Relaxed structures from a DFT study of a free-standing (011) film of 8 cation layers cut from polar orthorhombic (Pca21) HfO2; polar axis c, with 5 H2O taken up on each face per 37 Å² cell

They can include metastable forms, forms that only their symmetry keeps from distorting, and reference structures, such as a clean host or a free molecule. Many lattices were held, and may come from another functional. Learned potentials proposed many of the starting structures, and made any amorphous part.

A film (20 H, 16 Hf and 42 O atoms), relaxed in r2SCAN+rVV10:
78
Lattice="5.2247 0 0 0 7.1084 0 0 0 35" pbc="T T F"
H 0.881 4.995 6.995
O 0.505 5.315 7.818
H 0.426 4.516 8.462
H 2.359 1.468 8.714
O 2.729 2.365 8.788
H 1.289 6.333 8.776
H 4.411 6.101 9.011
H 1.932 2.863 9.071
H 4.711 2.983 9.099
O 0.21 3.481 9.506
O 1.597 6.983 9.47
H 2.578 6.767 9.653
O 4.094 6.468 9.848
H 3.471 1.895 10.322
H 3.599 5.048 10.792
O 4.019 1.732 11.127
Hf 0.252 0.044 11.293
O 1.398 1.727 11.375
Hf 0.223 3.392 11.619
O 3.569 4.44 11.563
O 1 5.266 11.614
O 4.028 6.901 12.803
Hf 2.809 1.645 12.98
O 1.391 0.065 13.181
Hf 2.484 5.379 13.175
O 4.501 2.774 13.342
O 1.74 3.393 13.35
O 3.848 5.082 14.692
Hf 5.076 6.993 14.808
O 3.31 1.029 14.938
O 1.246 5.365 14.911
Hf 0.194 3.536 15.04
O 0.766 1.56 15.408
O 4.084 3.298 16.537
Hf 2.5 1.716 16.748
O 1.498 3.575 16.697
Hf 2.836 5.179 16.657
O 4.567 6.413 16.718
O 1.923 6.867 17.185
O 3.826 1.515 18.31
O 1.22 1.786 18.475
Hf 5.092 3.377 18.504
O 3.368 4.626 18.549
Hf 0.188 7.065 18.508
O 0.778 5.1 18.94
O 4.049 6.831 20.048
O 1.42 0.012 20.279
Hf 2.805 1.601 20.251
Hf 2.471 5.275 20.335
O 4.545 2.804 20.365
O 1.889 3.313 20.71
O 3.883 5.071 21.851
Hf 5.095 6.928 21.913
O 3.351 0.992 22.124
O 1.244 5.338 22.085
Hf 0.19 3.464 22.208
O 0.789 1.486 22.54
O 3.954 3.199 23.57
O 1.468 3.535 23.825
Hf 2.868 4.986 23.752
Hf 2.474 1.749 23.925
O 4.621 6.352 23.913
O 1.981 6.789 24.271
H 1.019 6.622 24.377
H 4.4 7.103 24.539
O 3.883 1.305 25.384
H 0.219 1.821 25.588
O 1.208 1.788 25.741
O 3.052 4.776 25.792
H 3.144 3.881 26.138
H 3.738 0.744 26.171
H 1.342 0.994 26.329
H 1.737 5.958 26.73
H 3.797 5.787 26.832
O 1.464 6.713 27.282
O 4.102 6.512 27.448
H 0.519 6.565 27.521
H 3.329 6.672 28.005

A film (20 H, 16 Hf and 42 O atoms), relaxed in r2SCAN+rVV10:
78
Lattice="5.2247 0 0 0 7.1084 0 0 0 34.8" pbc="T T F"
H 0.863 5.003 6.983
O 0.49 5.325 7.806
H 0.408 4.526 8.45
H 2.339 1.478 8.705
O 2.707 2.375 8.777
H 1.273 6.342 8.768
H 4.395 6.112 9
H 1.91 2.872 9.061
H 4.689 2.995 9.089
O 0.189 3.491 9.496
O 1.58 6.991 9.462
H 2.561 6.777 9.643
O 4.078 6.479 9.836
H 3.452 1.905 10.312
H 3.579 5.058 10.782
O 4 1.742 11.117
Hf 0.233 0.054 11.284
O 1.379 1.738 11.365
Hf 0.203 3.402 11.609
O 3.549 4.45 11.554
O 0.98 5.276 11.606
O 4.009 6.911 12.794
Hf 2.79 1.656 12.971
O 1.372 0.075 13.171
Hf 2.465 5.389 13.166
O 4.482 2.784 13.332
O 1.721 3.403 13.341
O 3.829 5.092 14.683
Hf 5.055 7.003 14.799
O 3.289 1.04 14.929
O 1.226 5.375 14.902
Hf 0.173 3.546 15.031
O 0.745 1.571 15.398
O 4.064 3.309 16.529
Hf 2.814 5.189 16.648
Hf 2.478 1.726 16.739
O 1.477 3.585 16.688
O 4.545 6.424 16.709
O 1.901 6.877 17.176
O 3.803 1.525 18.302
O 1.197 1.796 18.466
Hf 5.069 3.387 18.497
O 3.345 4.637 18.541
Hf 0.164 7.075 18.499
O 0.754 5.111 18.931
O 4.024 6.841 20.038
Hf 2.78 1.612 20.241
O 1.394 0.023 20.271
Hf 2.446 5.285 20.327
O 4.52 2.814 20.357
O 1.864 3.323 20.701
O 3.858 5.082 21.843
Hf 5.069 6.938 21.902
O 3.325 1.002 22.115
O 1.218 5.347 22.076
Hf 0.164 3.474 22.201
O 0.762 1.497 22.53
O 3.928 3.208 23.56
Hf 2.843 4.995 23.746
O 1.443 3.544 23.819
Hf 2.447 1.757 23.916
O 4.593 6.367 23.904
H 0.984 6.629 24.35
O 1.949 6.797 24.258
H 4.368 0.004 24.534
O 3.843 1.319 25.383
H 0.162 1.811 25.572
O 1.156 1.786 25.724
O 3.031 4.8 25.784
H 3.119 3.91 26.141
H 3.737 0.759 26.181
H 1.308 0.996 26.299
H 1.86 5.93 26.67
H 3.931 5.848 26.872
O 1.542 6.655 27.255
O 4.125 6.614 27.458
H 5.091 6.598 27.608
H 2.322 6.804 27.817

A film (20 H, 16 Hf and 42 O atoms), relaxed in r2SCAN+rVV10:
78
Lattice="5.2247 0 0 0 7.1084 0 0 0 35.1" pbc="T T F"
H 0.849 5.004 7.016
O 0.479 5.325 7.841
H 0.399 4.526 8.484
H 2.332 1.478 8.736
O 2.701 2.375 8.808
H 1.264 6.342 8.8
H 4.386 6.111 9.036
H 1.904 2.872 9.092
H 4.681 2.995 9.122
O 0.181 3.491 9.529
O 1.571 6.992 9.495
H 2.552 6.776 9.677
O 4.069 6.477 9.873
H 3.446 1.904 10.345
H 3.572 5.058 10.816
O 3.994 1.741 11.15
Hf 0.227 0.054 11.317
O 1.373 1.737 11.398
Hf 0.197 3.402 11.642
O 3.542 4.449 11.587
O 0.974 5.275 11.638
O 4.002 6.91 12.827
Hf 2.783 1.655 13.003
O 1.365 0.075 13.205
Hf 2.459 5.388 13.199
O 4.477 2.783 13.365
O 1.714 3.402 13.374
O 3.822 5.091 14.715
Hf 5.049 7.002 14.831
O 1.219 5.375 14.934
O 3.283 1.039 14.961
Hf 0.167 3.546 15.062
O 0.739 1.57 15.431
O 4.058 3.308 16.56
O 1.471 3.585 16.719
Hf 2.808 5.188 16.682
O 4.539 6.422 16.74
Hf 2.473 1.726 16.769
O 1.896 6.878 17.207
O 3.801 1.523 18.331
O 1.194 1.797 18.497
Hf 5.065 3.388 18.526
Hf 0.162 7.074 18.529
O 3.339 4.633 18.573
O 0.751 5.111 18.959
O 4.019 6.837 20.069
O 1.391 0.025 20.299
Hf 2.776 1.611 20.265
O 4.515 2.816 20.387
Hf 2.44 5.282 20.364
O 1.86 3.319 20.732
O 3.845 5.078 21.885
Hf 5.065 6.938 21.927
O 3.319 1.006 22.142
O 1.197 5.342 22.086
Hf 0.16 3.478 22.226
O 0.76 1.501 22.557
O 3.93 3.185 23.594
Hf 2.865 4.99 23.805
Hf 2.435 1.76 23.926
O 1.437 3.551 23.86
O 4.603 6.367 23.918
H 0.965 6.618 24.339
O 1.931 6.795 24.265
H 4.355 7.081 24.579
O 3.814 1.241 25.423
H 0.095 1.666 25.635
O 1.099 1.758 25.766
O 3.141 4.835 25.793
H 3.434 0.748 26.171
H 3.994 4.537 26.186
H 1.358 1.023 26.363
H 0.82 3.609 26.526
H 2.61 5.957 26.636
O 0.287 4.288 26.968
H 0.844 5.078 26.972
O 2.168 6.732 27.16
H 2.408 6.618 28.084
